Relaxed crystal structures

MgCdSn2Sb4 (I-4), relaxed in r2SCAN+rVV10:
{"group": "I-4", "cell": {"a": 6.532, "c": 12.872}, "sites": [["Mg", "2a", 0, 0, 0], ["Cd", "2c", 0, 0.5, 0.25], ["Sn", "2b", 0, 0, 0.5], ["Sn", "2d", 0, 0.5, 0.75], ["Sb", "8g", 0.2493, 0.2486, 0.8754]]}
